Relaxed structures from a DFT study of the reaction AsH2* + H* → AsH* + H2(g) (elimination from an adsorbed fragment; the group's H leaves with the other site's H) at neighbouring atoms of two dimers in one row (Ge-AsH2 and Ge-H) on otherwise H-covered Si(001)-2×1

They can include metastable forms and reference structures, such as a clean host or a free molecule. Learned potentials proposed many of the starting structures, and made any amorphous part.

A slab (AsGe2H49Si110), relaxed in r2SCAN+rVV10 with the first 64 atoms held:
162
Lattice="15.3748 0 0 0 15.3748 0 0 0 30" pbc="T T F"
H 1.922 0.789 6
H 5.766 0.789 6
H 9.609 0.789 6
H 13.453 0.789 6
H 1.922 3.055 6
H 5.766 3.055 6
H 9.609 3.055 6
H 13.453 3.055 6
H 1.922 4.633 6
H 5.766 4.633 6
H 9.609 4.633 6
H 13.453 4.633 6
H 1.922 6.899 6
H 5.766 6.899 6
H 9.609 6.899 6
H 13.453 6.899 6
H 1.922 8.476 6
H 5.766 8.476 6
H 9.609 8.476 6
H 13.453 8.476 6
H 1.922 10.742 6
H 5.766 10.742 6
H 9.609 10.742 6
H 13.453 10.742 6
H 1.922 12.32 6
H 5.766 12.32 6
H 9.609 12.32 6
H 13.453 12.32 6
H 1.922 14.586 6
H 5.766 14.586 6
H 9.609 14.586 6
H 13.453 14.586 6
Si 1.922 1.922 6.968
Si 5.766 1.922 6.968
Si 9.609 1.922 6.968
Si 13.453 1.922 6.968
Si 1.922 5.766 6.968
Si 5.766 5.766 6.968
Si 9.609 5.766 6.968
Si 13.453 5.766 6.968
Si 1.922 9.609 6.968
Si 5.766 9.609 6.968
Si 9.609 9.609 6.968
Si 13.453 9.609 6.968
Si 1.922 13.453 6.968
Si 5.766 13.453 6.968
Si 9.609 13.453 6.968
Si 13.453 13.453 6.968
Si 0 1.922 8.327
Si 3.844 1.922 8.327
Si 7.687 1.922 8.327
Si 11.531 1.922 8.327
Si 0 5.766 8.327
Si 3.844 5.766 8.327
Si 7.687 5.766 8.327
Si 11.531 5.766 8.327
Si 0 9.609 8.327
Si 3.844 9.609 8.327
Si 7.687 9.609 8.327
Si 11.531 9.609 8.327
Si 0 13.453 8.327
Si 3.844 13.453 8.327
Si 7.687 13.453 8.327
Si 11.531 13.453 8.327
Si 3.875 0 9.683
Si 7.656 0 9.685
Si 11.565 0 9.683
Si 15.342 0 9.684
Si 3.875 3.843 9.682
Si 7.655 3.844 9.684
Si 11.565 3.843 9.683
Si 15.343 3.844 9.683
Si 3.876 7.687 9.684
Si 7.655 7.688 9.685
Si 11.563 7.687 9.685
Si 15.342 7.687 9.684
Si 3.876 11.532 9.684
Si 7.656 11.531 9.686
Si 11.563 11.532 9.685
Si 15.342 11.532 9.684
Si 1.922 0 10.958
Si 9.612 0 10.958
Si 1.922 3.844 10.958
Si 9.612 3.844 10.957
Si 1.922 7.687 10.958
Si 9.609 7.688 10.962
Si 1.922 11.531 10.959
Si 9.61 11.531 10.962
Si 5.764 0.001 11.123
Si 13.454 0.001 11.125
Si 5.764 3.842 11.122
Si 13.454 3.842 11.124
Si 5.765 7.686 11.125
Si 13.453 7.687 11.126
Si 5.765 11.532 11.125
Si 13.453 11.532 11.125
Si 1.921 1.922 12.274
Si 9.61 1.922 12.272
Si 1.922 5.765 12.275
Si 9.61 5.765 12.277
Si 1.921 9.609 12.275
Si 9.61 9.609 12.28
Si 1.921 13.453 12.274
Si 9.609 13.454 12.277
Si 5.763 1.922 12.525
Si 13.453 1.922 12.527
Si 5.76 5.762 12.524
Si 13.454 5.762 12.526
Si 5.758 9.609 12.525
Si 13.454 9.61 12.525
Si 5.762 13.456 12.526
Si 13.453 13.455 12.526
Si 0.109 1.922 13.768
Si 3.734 1.922 13.768
Si 7.795 1.922 13.762
Si 11.421 1.922 13.768
Si 7.79 5.74 13.756
Si 0.109 5.764 13.767
Si 3.733 5.765 13.77
Si 11.426 5.761 13.769
Si 0.108 9.609 13.766
Si 3.732 9.608 13.771
Si 7.788 9.607 13.754
Si 11.428 9.609 13.772
Si 0.109 13.453 13.767
Si 3.732 13.453 13.768
Si 7.792 13.479 13.763
Si 11.424 13.455 13.77
Si 0.717 0 14.987
Si 3.125 0 14.987
Si 8.403 0.012 14.988
Si 10.812 0.003 14.989
Si 0.717 3.843 14.988
Si 3.125 3.843 14.988
Si 8.402 3.834 14.985
Si 10.81 3.842 14.989
Si 0.715 7.687 14.986
Si 3.124 7.687 14.991
Ge 8.396 7.676 15.026
Si 10.847 7.684 14.994
Si 0.717 11.531 14.987
Si 3.125 11.531 14.988
Ge 8.397 11.54 15.022
Si 10.844 11.532 14.996
H 0.18 -0.001 16.38
H 3.661 0.001 16.381
H 7.863 0.009 16.38
H 11.347 0.005 16.383
H 0.18 3.843 16.382
H 3.661 3.843 16.382
H 7.861 3.835 16.378
H 11.344 3.84 16.384
H 0.177 7.686 16.379
H 3.654 7.687 16.386
H 11.377 7.683 16.389
H 0.18 11.53 16.38
H 3.66 11.532 16.382
H 11.388 11.533 16.387
H 7.841 11.536 16.454
As 7.36 7.691 17.237
H 8.193 6.508 17.701
H 8.382 8.676 17.781

A slab (AsGe2H47Si110), relaxed in r2SCAN+rVV10 with the first 64 atoms held:
160
Lattice="15.3748 0 0 0 15.3748 0 0 0 30" pbc="T T F"
H 1.922 0.789 6
H 5.766 0.789 6
H 9.609 0.789 6
H 13.453 0.789 6
H 1.922 3.055 6
H 5.766 3.055 6
H 9.609 3.055 6
H 13.453 3.055 6
H 1.922 4.633 6
H 5.766 4.633 6
H 9.609 4.633 6
H 13.453 4.633 6
H 1.922 6.899 6
H 5.766 6.899 6
H 9.609 6.899 6
H 13.453 6.899 6
H 1.922 8.476 6
H 5.766 8.476 6
H 9.609 8.476 6
H 13.453 8.476 6
H 1.922 10.742 6
H 5.766 10.742 6
H 9.609 10.742 6
H 13.453 10.742 6
H 1.922 12.32 6
H 5.766 12.32 6
H 9.609 12.32 6
H 13.453 12.32 6
H 1.922 14.586 6
H 5.766 14.586 6
H 9.609 14.586 6
H 13.453 14.586 6
Si 1.922 1.922 6.968
Si 5.766 1.922 6.968
Si 9.609 1.922 6.968
Si 13.453 1.922 6.968
Si 1.922 5.766 6.968
Si 5.766 5.766 6.968
Si 9.609 5.766 6.968
Si 13.453 5.766 6.968
Si 1.922 9.609 6.968
Si 5.766 9.609 6.968
Si 9.609 9.609 6.968
Si 13.453 9.609 6.968
Si 1.922 13.453 6.968
Si 5.766 13.453 6.968
Si 9.609 13.453 6.968
Si 13.453 13.453 6.968
Si 0 1.922 8.327
Si 3.844 1.922 8.327
Si 7.687 1.922 8.327
Si 11.531 1.922 8.327
Si 0 5.766 8.327
Si 3.844 5.766 8.327
Si 7.687 5.766 8.327
Si 11.531 5.766 8.327
Si 0 9.609 8.327
Si 3.844 9.609 8.327
Si 7.687 9.609 8.327
Si 11.531 9.609 8.327
Si 0 13.453 8.327
Si 3.844 13.453 8.327
Si 7.687 13.453 8.327
Si 11.531 13.453 8.327
Si 15.333 -0.001 9.687
Si 3.877 3.846 9.691
Si 7.652 3.846 9.693
Si 15.333 3.844 9.687
Si 11.543 3.851 9.702
Si 3.872 7.68 9.675
Si 7.657 7.683 9.677
Si 11.587 7.671 9.666
Si 15.35 7.685 9.681
Si 3.873 11.539 9.675
Si 7.657 11.536 9.677
Si 11.587 11.547 9.666
Si 15.349 11.534 9.681
Si 3.877 15.372 9.691
Si 7.653 15.372 9.694
Si 11.543 15.367 9.702
Si 9.633 7.644 10.915
Si 9.632 11.574 10.915
Si 1.916 0.001 10.959
Si 1.916 3.843 10.959
Si 9.587 3.864 11.002
Si 1.926 7.686 10.959
Si 1.926 11.532 10.959
Si 9.587 15.355 11.003
Si 5.768 3.849 11.142
Si 13.441 3.846 11.135
Si 5.758 7.668 11.106
Si 13.465 7.679 11.12
Si 13.464 11.539 11.12
Si 5.759 11.551 11.106
Si 5.768 15.37 11.142
Si 13.441 15.373 11.135
Si 9.724 9.609 12.109
Si 1.914 1.922 12.276
Si 9.595 1.922 12.293
Si 1.912 5.765 12.275
Si 9.567 5.799 12.345
Si 1.946 9.609 12.274
Si 9.567 13.419 12.346
Si 1.912 13.454 12.275
Si 5.748 9.609 12.449
Si 5.76 1.922 12.538
Si 13.44 1.922 12.536
Si 13.438 5.769 12.54
Si 13.489 9.609 12.501
Si 13.438 13.449 12.54
Si 5.765 5.775 12.556
Si 5.765 13.444 12.556
Si 7.869 9.609 13.439
Si 11.454 9.609 13.7
Si 0.1 1.922 13.77
Si 3.725 1.922 13.771
Si 7.785 1.922 13.786
Si 11.408 1.922 13.785
Si 0.102 5.768 13.773
Si 3.722 5.764 13.768
Si 11.409 5.78 13.802
Si 0.129 9.609 13.758
Si 3.761 9.61 13.771
Si 11.408 13.439 13.802
Si 0.102 13.45 13.773
Si 3.722 13.454 13.768
Si 7.753 5.81 13.889
Si 7.753 13.408 13.889
Si 0.71 0 14.99
Si 3.117 0 14.991
Si 8.388 0.003 15.028
Si 0.709 3.844 14.99
Si 3.117 3.844 14.991
Si 8.389 3.84 15.028
Si 10.801 3.847 15.009
Si 0.724 7.691 14.986
Si 3.134 7.689 14.987
Si 10.837 7.741 14.977
Ge 8.392 7.907 15.003
Ge 8.392 11.312 15.002
Si 0.724 11.527 14.987
Si 3.134 11.53 14.987
Si 10.836 11.477 14.977
Si 10.8 15.372 15.009
H 6.274 9.61 16.27
H 0.174 0 16.384
H 3.654 -0.001 16.384
H 11.338 0.007 16.402
H 7.875 0.051 16.429
H 0.173 3.844 16.384
H 3.654 3.846 16.385
H 7.876 3.792 16.429
H 11.34 3.838 16.402
H 0.189 7.702 16.38
H 3.67 7.686 16.381
H 11.386 7.799 16.365
H 11.385 11.42 16.365
H 0.189 11.515 16.38
H 3.67 11.533 16.38
As 7.708 9.61 16.801

A slab (AsGe2H49Si110), relaxed in r2SCAN+rVV10 with the first 64 atoms held:
162
Lattice="15.3748 0 0 0 15.3748 0 0 0 27.5" pbc="T T F"
H 1.922 0.789 6
H 5.766 0.789 6
H 9.609 0.789 6
H 13.453 0.789 6
H 1.922 3.055 6
H 5.766 3.055 6
H 9.609 3.055 6
H 13.453 3.055 6
H 1.922 4.633 6
H 5.766 4.633 6
H 9.609 4.633 6
H 13.453 4.633 6
H 1.922 6.899 6
H 5.766 6.899 6
H 9.609 6.899 6
H 13.453 6.899 6
H 1.922 8.476 6
H 5.766 8.476 6
H 9.609 8.476 6
H 13.453 8.476 6
H 1.922 10.742 6
H 5.766 10.742 6
H 9.609 10.742 6
H 13.453 10.742 6
H 1.922 12.32 6
H 5.766 12.32 6
H 9.609 12.32 6
H 13.453 12.32 6
H 1.922 14.586 6
H 5.766 14.586 6
H 9.609 14.586 6
H 13.453 14.586 6
Si 1.922 1.922 6.968
Si 5.766 1.922 6.968
Si 9.609 1.922 6.968
Si 13.453 1.922 6.968
Si 1.922 5.766 6.968
Si 5.766 5.766 6.968
Si 9.609 5.766 6.968
Si 13.453 5.766 6.968
Si 1.922 9.609 6.968
Si 5.766 9.609 6.968
Si 9.609 9.609 6.968
Si 13.453 9.609 6.968
Si 1.922 13.453 6.968
Si 5.766 13.453 6.968
Si 9.609 13.453 6.968
Si 13.453 13.453 6.968
Si 0 1.922 8.327
Si 3.844 1.922 8.327
Si 7.687 1.922 8.327
Si 11.531 1.922 8.327
Si 0 5.766 8.327
Si 3.844 5.766 8.327
Si 7.687 5.766 8.327
Si 11.531 5.766 8.327
Si 0 9.609 8.327
Si 3.844 9.609 8.327
Si 7.687 9.609 8.327
Si 11.531 9.609 8.327
Si 0 13.453 8.327
Si 3.844 13.453 8.327
Si 7.687 13.453 8.327
Si 11.531 13.453 8.327
Si 3.875 0 9.683
Si 7.656 0 9.685
Si 11.565 0 9.683
Si 15.342 0 9.684
Si 3.875 3.843 9.682
Si 7.656 3.844 9.684
Si 11.565 3.843 9.683
Si 15.343 3.844 9.683
Si 3.876 7.687 9.684
Si 7.655 7.688 9.685
Si 11.563 7.687 9.685
Si 15.342 7.687 9.684
Si 3.876 11.532 9.684
Si 7.656 11.531 9.686
Si 11.563 11.532 9.685
Si 15.342 11.532 9.684
Si 1.922 0 10.958
Si 9.612 0 10.958
Si 1.922 3.844 10.958
Si 9.612 3.844 10.957
Si 1.922 7.687 10.958
Si 9.609 7.688 10.962
Si 1.922 11.531 10.959
Si 9.61 11.531 10.962
Si 5.764 0.001 11.123
Si 13.454 0.001 11.125
Si 5.764 3.842 11.122
Si 13.454 3.842 11.124
Si 5.765 7.686 11.125
Si 13.453 7.687 11.126
Si 5.765 11.532 11.125
Si 13.453 11.532 11.125
Si 1.921 1.922 12.274
Si 9.61 1.922 12.272
Si 1.922 5.765 12.275
Si 9.61 5.765 12.277
Si 1.921 9.609 12.275
Si 9.61 9.609 12.28
Si 1.921 13.453 12.274
Si 9.609 13.454 12.277
Si 5.763 1.922 12.525
Si 13.453 1.922 12.527
Si 5.76 5.762 12.524
Si 13.454 5.762 12.526
Si 5.758 9.609 12.525
Si 13.454 9.61 12.525
Si 5.762 13.456 12.526
Si 13.453 13.455 12.526
Si 0.109 1.922 13.768
Si 3.734 1.922 13.768
Si 7.795 1.922 13.762
Si 11.421 1.922 13.768
Si 7.79 5.74 13.756
Si 0.109 5.764 13.767
Si 3.733 5.765 13.77
Si 11.426 5.761 13.769
Si 0.108 9.609 13.766
Si 3.732 9.608 13.771
Si 7.788 9.607 13.754
Si 11.428 9.609 13.772
Si 0.109 13.453 13.767
Si 3.732 13.453 13.768
Si 7.792 13.479 13.762
Si 11.424 13.455 13.77
Si 0.717 0 14.987
Si 3.125 0 14.987
Si 8.403 0.012 14.988
Si 10.812 0.003 14.989
Si 0.717 3.844 14.988
Si 3.125 3.843 14.988
Si 8.402 3.834 14.985
Si 10.81 3.842 14.989
Si 0.715 7.687 14.986
Si 3.124 7.687 14.991
Ge 8.396 7.676 15.026
Si 10.847 7.684 14.994
Si 0.717 11.531 14.987
Si 3.125 11.531 14.988
Ge 8.397 11.54 15.022
Si 10.844 11.532 14.996
H 0.18 -0.001 16.38
H 3.661 0.001 16.381
H 7.864 0.009 16.38
H 11.347 0.005 16.383
H 0.18 3.843 16.382
H 3.661 3.843 16.382
H 7.861 3.835 16.378
H 11.344 3.841 16.384
H 0.177 7.686 16.379
H 3.654 7.687 16.386
H 11.377 7.683 16.389
H 0.18 11.53 16.38
H 3.66 11.532 16.382
H 11.388 11.533 16.387
H 7.841 11.537 16.454
As 7.36 7.691 17.237
H 8.193 6.508 17.701
H 8.382 8.676 17.781

A slab (AsGe2H47Si110), relaxed in r2SCAN+rVV10 with the first 64 atoms held:
160
Lattice="15.3748 0 0 0 15.3748 0 0 0 27.5" pbc="T T F"
H 1.922 0.789 6
H 5.766 0.789 6
H 9.609 0.789 6
H 13.453 0.789 6
H 1.922 3.055 6
H 5.766 3.055 6
H 9.609 3.055 6
H 13.453 3.055 6
H 1.922 4.633 6
H 5.766 4.633 6
H 9.609 4.633 6
H 13.453 4.633 6
H 1.922 6.899 6
H 5.766 6.899 6
H 9.609 6.899 6
H 13.453 6.899 6
H 1.922 8.476 6
H 5.766 8.476 6
H 9.609 8.476 6
H 13.453 8.476 6
H 1.922 10.742 6
H 5.766 10.742 6
H 9.609 10.742 6
H 13.453 10.742 6
H 1.922 12.32 6
H 5.766 12.32 6
H 9.609 12.32 6
H 13.453 12.32 6
H 1.922 14.586 6
H 5.766 14.586 6
H 9.609 14.586 6
H 13.453 14.586 6
Si 1.922 1.922 6.968
Si 5.766 1.922 6.968
Si 9.609 1.922 6.968
Si 13.453 1.922 6.968
Si 1.922 5.766 6.968
Si 5.766 5.766 6.968
Si 9.609 5.766 6.968
Si 13.453 5.766 6.968
Si 1.922 9.609 6.968
Si 5.766 9.609 6.968
Si 9.609 9.609 6.968
Si 13.453 9.609 6.968
Si 1.922 13.453 6.968
Si 5.766 13.453 6.968
Si 9.609 13.453 6.968
Si 13.453 13.453 6.968
Si 0 1.922 8.327
Si 3.844 1.922 8.327
Si 7.687 1.922 8.327
Si 11.531 1.922 8.327
Si 0 5.766 8.327
Si 3.844 5.766 8.327
Si 7.687 5.766 8.327
Si 11.531 5.766 8.327
Si 0 9.609 8.327
Si 3.844 9.609 8.327
Si 7.687 9.609 8.327
Si 11.531 9.609 8.327
Si 0 13.453 8.327
Si 3.844 13.453 8.327
Si 7.687 13.453 8.327
Si 11.531 13.453 8.327
Si 15.333 -0.001 9.687
Si 3.877 3.846 9.691
Si 7.652 3.846 9.694
Si 15.333 3.844 9.687
Si 11.543 3.851 9.702
Si 3.872 7.68 9.675
Si 7.657 7.683 9.677
Si 11.587 7.671 9.666
Si 15.349 7.685 9.681
Si 3.872 11.539 9.675
Si 7.657 11.536 9.677
Si 11.587 11.547 9.666
Si 15.349 11.534 9.681
Si 3.877 15.372 9.691
Si 7.653 15.372 9.694
Si 11.543 15.367 9.702
Si 9.633 7.644 10.914
Si 9.632 11.575 10.914
Si 1.916 0.001 10.959
Si 1.916 3.843 10.959
Si 9.587 3.864 11.002
Si 1.926 7.686 10.959
Si 1.926 11.532 10.959
Si 9.587 15.355 11.003
Si 5.768 3.849 11.142
Si 13.441 3.846 11.135
Si 5.758 7.668 11.106
Si 13.465 7.679 11.12
Si 13.464 11.539 11.12
Si 5.759 11.551 11.106
Si 5.768 15.37 11.142
Si 13.441 15.373 11.135
Si 9.724 9.609 12.109
Si 1.914 1.922 12.276
Si 9.595 1.922 12.293
Si 1.912 5.765 12.275
Si 9.567 5.799 12.345
Si 1.946 9.609 12.274
Si 9.567 13.419 12.346
Si 1.912 13.454 12.275
Si 5.748 9.609 12.449
Si 5.76 1.922 12.538
Si 13.44 1.922 12.536
Si 13.438 5.769 12.54
Si 13.489 9.609 12.501
Si 13.438 13.449 12.54
Si 5.765 5.775 12.556
Si 5.765 13.444 12.556
Si 7.869 9.609 13.439
Si 11.454 9.609 13.7
Si 0.1 1.922 13.77
Si 3.725 1.922 13.772
Si 7.785 1.922 13.786
Si 11.408 1.922 13.785
Si 0.102 5.768 13.773
Si 3.722 5.764 13.768
Si 11.408 5.78 13.802
Si 0.129 9.609 13.759
Si 3.761 9.609 13.771
Si 11.408 13.439 13.802
Si 0.102 13.45 13.773
Si 3.722 13.454 13.768
Si 7.753 5.81 13.889
Si 7.752 13.408 13.889
Si 0.709 0 14.99
Si 3.117 0 14.991
Si 8.388 0.003 15.028
Si 0.709 3.844 14.99
Si 3.117 3.844 14.991
Si 8.389 3.84 15.028
Si 10.801 3.847 15.009
Si 0.724 7.691 14.987
Si 3.134 7.689 14.987
Si 10.836 7.741 14.977
Ge 8.392 7.907 15.002
Ge 8.392 11.312 15.002
Si 0.724 11.527 14.987
Si 3.133 11.529 14.987
Si 10.836 11.477 14.977
Si 10.8 15.372 15.009
H 6.273 9.61 16.27
H 0.174 0 16.384
H 3.654 -0.001 16.384
H 11.338 0.007 16.402
H 7.875 0.051 16.429
H 0.173 3.844 16.384
H 3.654 3.846 16.385
H 7.876 3.792 16.429
H 11.34 3.838 16.401
H 0.189 7.702 16.38
H 3.67 7.686 16.381
H 11.386 7.799 16.365
H 11.385 11.42 16.365
H 0.189 11.515 16.38
H 3.67 11.533 16.38
As 7.707 9.61 16.801
